Relaxed structures: amorphous Mo50Ni25P25

A learned potential made each cell by melting and quenching, and DFT then relaxed it at 0 K.

A cell of the glass, with its volume free (48 Mo, 24 Ni and 24 P atoms), relaxed in r2SCAN:
96
Lattice="10.9136 0 0 0 10.9136 0 0 0 10.9136" pbc="T T T"
Ni 4.484 8.622 0.203
Ni 4.545 3.747 0.274
Mo 3.684 6.187 0.295
Mo 1.709 4.001 0.618
Ni 9.525 6.813 0.659
Mo 10.893 9.053 0.723
Mo 2.857 10.653 0.767
Ni 1.049 6.623 0.925
P 0.553 0.635 1.009
P 3.272 2.116 1.033
Mo 8.26 9.115 1.021
Mo 7.382 0.768 1.18
P 8.06 5.233 1.237
P 5.569 10.127 1.236
P 2.545 8.254 1.323
Ni 8.571 3.055 1.673
Ni 5.918 5.307 1.724
Ni 0.033 2.624 1.874
Ni 6.206 2.924 2.046
Ni 5.987 7.848 1.993
P 2.272 5.539 2.42
Mo 10.212 5.038 2.544
P 10.392 7.38 2.598
Mo 9.668 0.425 2.701
Ni 8.108 6.98 2.679
Mo 4.751 0.969 2.772
Ni 4.157 6.669 2.788
Mo 3.926 3.762 2.854
Mo 1.931 1.264 2.993
Mo 4.039 9.277 3.012
Mo 1.142 9.399 2.972
Mo 6.97 9.724 3.337
Ni 9.443 9 3.437
P 9.732 2.879 3.647
Mo 7.591 1.595 3.764
Mo 1.456 3.75 3.835
Mo 7.763 4.479 3.789
P 5.508 5.368 3.936
Ni 0.937 6.46 3.974
P 0.333 0.192 4.727
P 2.313 8.072 4.66
P 3.649 2.006 4.785
Mo 3.269 5.853 5.038
Mo 2.893 10.508 5.022
Mo 5.658 0.162 5.137
Mo 9.282 6.727 5.057
Mo 5.694 3.113 5.23
Mo 4.984 8.147 5.156
P 7.337 8.125 5.317
Mo 8.638 10.325 5.348
Ni 9.808 1.688 5.52
Mo 10.255 4.354 5.585
Ni 0.32 9.123 5.646
Mo 1.547 2.044 5.974
P 7.975 3.838 6.187
P 1.759 4.464 6.166
Mo 6.444 5.744 6.184
Mo 7.47 1.393 6.602
Mo 0.631 6.554 6.725
P 4.471 9.919 6.913
Ni 3.981 1.244 6.992
Mo 2.728 8.268 7.014
P 4.264 6.319 7.082
Mo 9.237 8.23 7.232
Mo 3.887 3.894 7.335
Mo 6.835 9.562 7.384
Ni 1.868 10.747 7.353
Mo 9.889 10.857 7.687
Ni 6.575 3.512 7.908
Mo 8.977 5.449 7.876
P 0.546 8.864 8.011
P 0.612 1.709 8.162
Mo 9.27 2.843 8.176
P 7.135 7.046 8.254
Mo 0.886 4.122 8.384
Ni 2.649 6.213 8.622
P 5.191 1.976 8.68
Mo 4.89 7.985 8.748
Mo 7.351 1.072 9.166
Mo 5.368 5.301 9.167
Mo 3.993 10.427 9.169
Mo 0.104 6.635 9.316
P 8.505 9.767 9.355
Mo 2.774 1.94 9.457
P 3.078 4.381 9.603
Ni 8.735 7.652 9.617
Mo 1.05 10.694 9.683
Mo 2.174 8.364 9.864
Ni 6.411 9.745 10.133
Ni 0.184 2.192 10.287
Mo 6.991 3.751 10.519
P 8.914 2.263 10.582
Mo 10.006 4.497 10.615
Ni 9.556 0.169 10.727
Ni 5.12 1.304 10.838
Mo 6.657 6.907 10.76

A cell of the glass, with its volume free (48 Mo, 24 Ni and 24 P atoms), relaxed in r2SCAN:
96
Lattice="10.9272 0 0 0 10.9272 0 0 0 10.9272" pbc="T T T"
Mo 7.739 5.664 0.18
Mo 2.118 6.704 0.326
Mo 7.831 2.255 0.447
Mo 5.032 2.76 0.426
P 5.907 7.753 0.52
Mo 8.165 8.476 0.707
Mo 5.76 10.498 0.718
Mo 2.151 2.198 0.83
Ni 3.946 8.422 1.024
Mo 4.778 5.548 1.242
P 10.379 2.235 1.402
Ni 9.394 4.243 1.428
P 2.376 4.533 1.367
Mo 0.106 8.596 1.385
Mo 8.849 0.2 1.667
Ni 0.655 0.274 1.679
P 9.453 6.811 1.9
P 3.921 0.902 1.962
Ni 0.397 5.748 1.952
Ni 2.675 9.985 2.345
Mo 6.265 1.402 2.546
Mo 6.877 4.068 2.461
Mo 7.043 6.841 2.548
P 2.207 7.927 2.513
P 6.918 9.585 2.612
Mo 3.927 3.253 2.921
Mo 0.816 3.445 3.017
Ni 4.639 7.625 3.226
Ni 8.957 9.039 3.324
Mo 8.877 2.478 3.395
Ni 4.891 10.123 3.359
Ni 2.204 1.083 3.473
Mo 2.592 5.859 3.503
P 5.001 5.48 3.611
Mo 9.195 5.212 3.728
Mo 0.653 9.95 3.841
P 9.552 0.204 4.144
Mo 0.159 7.532 4.106
P 0.563 5.27 4.547
Mo 7.183 0.123 4.582
Ni 2.71 8.504 4.638
P 8.491 7.285 4.689
Ni 6.594 8.511 4.667
P 2.328 2.764 4.797
Mo 6.452 2.988 4.772
Ni 6.694 5.742 4.822
Mo 4.456 1.345 4.937
P 4.738 9.639 5.509
Mo 4.119 4.365 5.569
Mo 10.852 3.313 5.65
Mo 0.466 0.692 5.85
Ni 4.603 7.367 5.785
Ni 2.663 10.65 5.807
Ni 8.352 4.287 5.919
Mo 9.236 9.282 5.927
Mo 8.894 1.618 6.09
Mo 1.878 6.462 6.146
Mo 9.999 6.257 6.458
P 6.435 1.303 6.646
P 6.334 4.574 6.649
Mo 0.821 8.901 6.689
Mo 7.386 7.049 6.877
Mo 2.601 2.378 7.114
Mo 6.965 9.869 7.268
Mo 4.369 0.418 7.493
P 9.494 3.822 7.641
P 3.026 4.823 7.574
Ni 3.217 8.907 7.614
Ni 4.993 5.833 7.812
P 5.314 8.028 7.819
Ni 10.852 2.073 7.941
Mo 9.927 10.624 7.988
Ni 1.664 0.203 8.228
Mo 5.29 3.051 8.175
P 0.355 6.991 8.313
Mo 0.746 4.663 8.361
Mo 8.06 1.935 8.604
Mo 7.668 5.104 8.631
Mo 9.113 8.059 8.625
Ni 2.513 6.741 8.686
Ni 5.082 9.721 9.27
Ni 6.818 7.748 9.426
Ni 3.431 1.689 9.495
P 1.404 2.536 9.46
Mo 0.948 8.962 9.507
P 5.825 1.164 9.71
Mo 7.724 10.583 9.758
Mo 3.158 4.346 9.945
P 3.236 8.563 9.857
Mo 9.859 3.584 10.021
P 5.679 4.671 10.04
Ni 4.569 6.814 9.969
Mo 10.574 0.957 10.292
Mo 10.259 6.383 10.494
P 9.846 9.643 10.464
Mo 2.744 10.662 10.88

A cell of the glass, with its volume free (48 Mo, 24 Ni and 24 P atoms), relaxed in r2SCAN:
96
Lattice="10.9277 0 0 0 10.9277 0 0 0 10.9277" pbc="T T T"
Mo 8 9.377 0.148
Mo 4.393 4.18 0.198
Mo 0.588 1.706 0.616
Mo 10.285 4.314 0.632
P 1.941 3.749 0.889
P 6.241 8.021 1.188
Ni 4.137 8.519 1.245
Mo 8.492 6.471 1.256
Mo 5.479 10.84 1.329
Mo 1.564 8.194 1.36
P 1.042 10.461 1.413
P 7.649 0.902 1.504
Ni 9.673 0.022 1.651
Mo 3.041 1.68 1.672
P 0.05 6.288 1.831
Mo 5.782 5.558 1.902
Ni 3.432 6.236 1.867
Mo 5.899 2.713 1.988
Mo 10.01 8.579 2.202
Mo 9.337 2.447 2.302
P 7.791 4.386 2.408
Ni 3.498 3.964 2.614
Mo 7.553 9.552 2.662
Mo 3.122 10.209 2.83
Mo 0.934 3.343 3.192
P 3.093 7.849 3.271
Ni 5.461 8.108 3.262
Mo 0.756 0.783 3.438
Mo 9.803 5.028 3.589
Ni 7.836 7.19 3.556
Mo 1.617 5.937 3.713
Ni 6.681 0.815 3.762
Mo 3.937 1.747 4.136
Ni 7.64 2.994 4.135
Ni 5.388 3.97 4.118
Ni 4.243 6.14 4.195
Mo 1.006 9.105 4.2
P 5.043 10.394 4.198
Mo 9.316 10.846 4.295
P 9.324 8.463 4.527
Ni 7.219 5.22 4.901
Mo 3.011 4.083 5.015
Ni 10.847 7.03 5.221
Mo 6.939 9.313 5.192
P 6.091 7.029 5.296
Ni 1.455 2.128 5.38
Mo 9.799 2.527 5.414
Mo 3.981 8.445 5.519
P 7.712 1.18 5.672
Mo 2.715 10.738 5.714
P 0.235 0.332 5.925
Mo 0.521 4.537 5.951
P 9.031 4.96 5.997
P 5.097 2.961 6.051
Ni 8.286 7.233 6.073
Ni 10.024 9.353 6.444
Mo 5.415 0.484 6.47
Mo 2.478 6.382 6.488
Ni 7.186 3.124 6.642
Mo 4.891 5.365 6.643
Ni 1.46 8.593 6.639
Ni 3.257 2.041 6.931
Ni 7.751 10.505 7.19
P 2.347 3.91 7.454
Mo 10.304 6.462 7.594
Mo 6.124 8.306 7.576
Ni 9.963 0.821 7.776
Mo 7.495 5.608 7.89
Mo 9.462 3.53 8.013
Mo 1.516 0.09 8.145
Mo 3.648 9.159 8.053
P 3.835 0.62 8.445
P 0.194 8.719 8.383
Mo 8.579 8.379 8.483
Mo 5.186 3 8.628
Ni 1.703 7.168 8.717
Ni 3.294 5.233 8.833
P 7.437 2.52 8.864
Mo 0.698 4.722 9.027
P 0.203 2.109 9.135
P 5.444 5.335 9.102
P 8.547 10.684 9.12
Mo 6.147 0.222 9.261
Mo 2.555 2.485 9.607
P 9.169 5.462 9.668
Mo 7.096 6.922 10.076
Ni 5.408 8.964 10.128
P 3.02 8.182 10.215
Mo 10.689 10.095 10.256
Mo 9.033 1.67 10.43
Mo 10.413 7.336 10.438
Ni 4.556 6.652 10.584
Mo 3.054 10.556 10.709
P 4.812 1.746 10.807
Mo 7.431 4.067 10.795
Mo 1.922 5.922 10.926

A cell of the glass, with its volume free (48 Mo, 24 Ni and 24 P atoms), relaxed in r2SCAN:
96
Lattice="10.9303 0 0 0 10.9303 0 0 0 10.9303" pbc="T T T"
Ni 2.739 9.454 0.051
Mo 9.942 1.629 0.189
P 8.501 9.966 0.229
Mo 3.355 2.57 0.549
Mo 0.104 9.271 0.514
P 4.466 10.859 0.494
P 1.974 4.655 0.594
Mo 10.368 4.75 0.646
Mo 4.079 5.768 0.865
Mo 7.26 1.121 1.055
Mo 4.724 8.319 1.242
Mo 7.837 5.548 1.598
P 2.29 8.033 1.572
P 8.468 3.191 1.668
Mo 0.946 2.799 1.785
Mo 5.927 3.417 1.789
Mo 7.327 8.17 1.808
Mo 9.763 7.29 2.127
Mo 2.81 0.177 2.199
Ni 0.334 0.349 2.161
Ni 6.012 10.32 2.189
Mo 1.126 6.055 2.491
Mo 8.934 10.389 2.482
P 4.139 2.099 2.813
Mo 3.14 4.312 2.919
Ni 9.665 1.988 3.046
Mo 5.665 5.765 3.205
Mo 9.901 4.718 3.285
Ni 3.48 7.163 3.289
Mo 0.92 8.798 3.357
P 5.611 8.213 3.527
Ni 6.152 1.328 3.631
Ni 4.409 9.906 4.031
Mo 1.225 2.021 4.119
Mo 7.609 3.613 4.06
P 9.456 8.718 4.106
Ni 5.084 3.437 4.406
Mo 7.727 6.894 4.377
P 8.24 1.249 4.589
Mo 7.228 9.84 4.607
P 2.17 10.558 4.566
Mo 10.544 0.028 4.718
Ni 3.575 1.368 4.828
Mo 1.204 4.7 4.85
P 2.084 7.229 4.914
Mo 10.619 6.863 5.147
Mo 3.758 5.395 5.308
P 5.378 0.31 5.516
Mo 10.218 2.734 5.62
P 9.111 4.959 5.557
Mo 5.015 7.609 5.756
Ni 1.323 9.054 6.024
Mo 6.459 5.065 6.076
Ni 6.443 2.262 6.156
Ni 9.439 9.067 6.286
Ni 3.638 10.11 6.392
Ni 1.726 0.759 6.527
P 7.282 8.472 6.524
P 4.586 3.564 6.676
Mo 2.075 3.286 6.793
Mo 8.649 0.673 6.907
P 0.026 10.406 7.131
Mo 8.666 6.685 7.189
Mo 2.358 6.95 7.325
Ni 4.314 1.486 7.35
Mo 8.445 3.595 7.501
Mo 0.061 4.861 7.508
Mo 6.146 10.49 7.625
P 4.196 8.642 7.842
Mo 4.5 5.675 8.14
Mo 10.85 1.731 8.16
P 6.981 1.904 8.236
Ni 6.179 7.746 8.275
Mo 10.667 7.862 8.31
P 7.008 5.419 8.43
Ni 8.2 9.172 8.415
P 2.474 1.449 8.612
P 2.149 5.032 8.75
Mo 1.808 9.222 8.687
Ni 3.691 3.33 8.865
Ni 3.901 10.609 9.117
Ni 9.008 5.601 9.436
Mo 10.161 10.366 9.377
P 9.928 3.523 9.46
Ni 7.88 0.455 9.564
Ni 4.056 7.703 9.759
Ni 1.212 3.313 9.851
Mo 5.512 1.606 10.048
Mo 7.564 3.507 10.289
P 5.143 4.068 10.35
Mo 6.215 9.414 10.318
Mo 1.747 6.92 10.375
Mo 6.247 6.345 10.524
Ni 8.505 7.882 10.469
P 10.365 6.905 10.624
Mo 1.495 0.688 10.689

A cell of the glass, with its volume free (48 Mo, 24 Ni and 24 P atoms), relaxed in r2SCAN:
96
Lattice="10.939 0 0 0 10.939 0 0 0 10.939" pbc="T T T"
Mo 0.879 3.716 0.011
P 9.527 5.99 0.031
Ni 3.412 2.855 0.459
P 5.278 4.067 0.728
Ni 2.897 7.335 0.659
Ni 7.514 6.009 0.762
Mo 9.871 2.071 0.862
Ni 7.384 3.48 0.871
Mo 3.517 0.21 1.037
Mo 0.803 6.018 0.953
Mo 8.955 9.738 1.155
Mo 0.629 10.637 1.329
Mo 5.217 6.746 1.411
Ni 6.058 9.816 1.445
P 1.712 1.953 1.521
Mo 5.635 1.743 1.579
P 0.679 8.328 1.602
Mo 3.19 5.002 1.836
P 3.971 8.888 1.829
P 7.792 0.758 1.906
Ni 9.554 7.3 1.855
Mo 9.571 4.523 2.012
P 7.399 7.991 2.094
Ni 1.06 3.52 2.971
Ni 2.054 7.336 3.006
Ni 9.644 0.454 3.214
Mo 8.133 2.742 3.246
Mo 3.466 2.314 3.333
P 0.648 5.598 3.283
Mo 7.254 5.628 3.328
Ni 1.164 1.009 3.422
Ni 7.529 9.988 3.406
Mo 2.706 9.856 3.645
P 4.566 6.122 3.715
Mo 5.048 0.037 3.772
Mo 5.514 8.36 3.785
Mo 0.033 9.104 3.786
P 5.857 2.488 3.935
P 10.473 2.395 3.967
Ni 2.609 5.062 4.308
Mo 8.585 7.605 4.25
Ni 4.932 4.256 4.723
Mo 9.787 4.692 4.749
P 8.936 10.322 5.033
Ni 3.338 7.43 5.147
Mo 0.609 7.028 5.208
Mo 7.03 0.836 5.433
Mo 0.183 0.3 5.605
Mo 2.744 0.967 5.648
Mo 7.348 3.901 5.595
Ni 0.983 3.151 5.747
P 3.177 3.538 5.826
Mo 6.307 6.389 5.768
Mo 9.235 2.043 5.947
Mo 7.003 9.03 5.921
P 1.679 9.277 5.975
Mo 4.286 9.765 6.092
Ni 9.891 8.886 6.248
Mo 5.005 1.839 6.465
Mo 8.808 6.508 6.584
P 0.18 5.221 6.88
Ni 2.433 5.411 6.981
P 4.306 6.665 7.016
P 1.155 1.484 7.527
Ni 9.355 4.069 7.475
Mo 4.964 4.323 7.554
Mo 8.531 10.754 7.664
P 7.315 5.044 7.836
Mo 0.523 7.578 7.776
Ni 2.956 2.615 7.892
Mo 7.241 2.482 8.012
Ni 5.654 8.15 7.993
Mo 2.969 8.394 7.992
Mo 5.991 10.789 8.048
P 9.08 8.378 8.219
Mo 0.436 10.159 8.173
Ni 0.777 3.585 8.34
Mo 3.383 0.185 8.621
Mo 9.904 1.77 8.724
Ni 10.817 5.665 9.254
Ni 8.242 6.563 9.279
Mo 4.068 6.196 9.396
Mo 5.084 2.343 9.498
P 2.921 4.031 9.513
P 1.789 6.873 9.739
Ni 6.395 4.656 9.81
Mo 7.413 9.256 9.844
Mo 9.056 3.796 10.023
Mo 1.484 1.235 10.054
P 6.22 7.046 10.068
Mo 1.868 9.406 10.238
P 10.159 10.8 10.226
Mo 7.78 0.966 10.317
Mo 4.557 8.901 10.285
Mo 10.338 8.271 10.353
P 5.463 0.136 10.469

A cell of the glass, with its volume free (48 Mo, 24 Ni and 24 P atoms), relaxed in r2SCAN:
96
Lattice="10.9317 0 0 0 10.9317 0 0 0 10.9317" pbc="T T T"
Mo 4.055 10.858 0.194
Ni 2.727 2.358 0.344
P 0.502 2.637 0.294
Mo 1.278 4.883 0.352
Mo 1.661 8.903 0.425
Mo 6.262 9.126 0.747
Mo 8.708 7.635 0.859
Mo 7.612 2.61 1.045
P 6.179 0.737 1.136
Mo 8.449 10.698 1.209
P 5.909 4.303 1.312
Mo 3.043 6.688 1.321
Ni 3.724 4.306 1.487
Mo 5.932 6.754 1.618
Ni 8.022 5.163 1.947
Ni 0.221 7.04 1.909
Mo 10.162 1.707 2.047
Mo 10.751 9.824 2.028
Mo 2.514 0.335 2.251
Mo 4.592 2.003 2.298
Ni 10.363 4.511 2.372
Mo 3.886 8.792 2.405
Mo 1.571 2.944 2.596
P 1.452 5.333 2.782
P 9.145 6.765 3.111
Mo 5.69 10.499 3.112
P 8.74 3.364 3.192
Mo 8.043 9.037 3.346
Mo 7.808 1.024 3.684
P 3.882 3.721 3.689
Mo 6.451 3.682 3.734
Mo 4.511 6.07 3.706
Ni 2.02 7.227 3.724
P 2.037 9.421 3.84
Mo 0.595 0.483 3.979
Ni 7.175 6.326 4.033
P 5.83 8.152 4.061
Mo 10.742 8.601 4.321
Ni 10.766 5.951 4.356
Ni 2.848 1.948 4.612
Ni 10.051 2.455 4.65
Ni 3.672 10.569 4.726
Ni 5.437 1.417 4.798
Ni 2.257 4.73 4.809
Ni 8.806 4.566 5.198
Mo 9.393 10.846 5.376
P 3.122 6.751 5.528
Mo 6.397 9.999 5.72
Mo 8.664 7.956 5.75
P 6.806 4.819 5.927
Mo 4.675 3.656 5.954
Mo 7.491 2.218 6.109
Ni 0.679 1.478 6.248
Mo 5.497 6.783 6.198
Mo 0.202 4.055 6.354
Mo 1.615 9.673 6.354
P 2.335 2.984 6.481
Mo 0.913 7 6.462
P 9.682 5.947 6.811
P 4.133 10.094 6.8
P 10.334 9.037 7.034
Ni 2.861 0.91 7.151
P 9.692 1.779 7.287
Ni 3.396 7.965 7.267
Mo 2.903 5.218 7.423
P 7.086 8.266 7.463
Mo 5.664 1.328 7.583
Ni 7.666 6.151 7.657
Mo 8.335 10.392 7.842
Mo 5.831 4.324 8.147
Mo 8.99 3.93 8.173
Mo 0.302 0.03 8.277
Ni 3.648 2.891 8.305
P 4.855 6.651 8.57
Mo 0.321 5.517 8.736
Mo 1.005 2.925 8.799
Ni 0.553 8.291 8.769
Mo 5.41 9.34 8.759
Mo 2.684 9.725 8.936
P 7.305 2.656 9.199
P 2.956 1.15 9.367
Ni 9.131 6.544 9.541
Mo 2.6 6.865 9.528
Mo 6.785 0.451 9.825
P 3.084 4.377 9.826
Ni 6.793 7.35 9.766
Mo 9.461 1.53 9.891
P 8.031 9.206 9.986
Mo 7.31 5.011 10.344
Ni 10.1 9.663 10.296
Mo 5.142 2.731 10.463
Ni 4.835 5.525 10.498
P 0.088 7.083 10.634
Mo 1.074 0.385 10.83
Mo 9.613 4.123 10.8
P 4.109 8.402 10.827
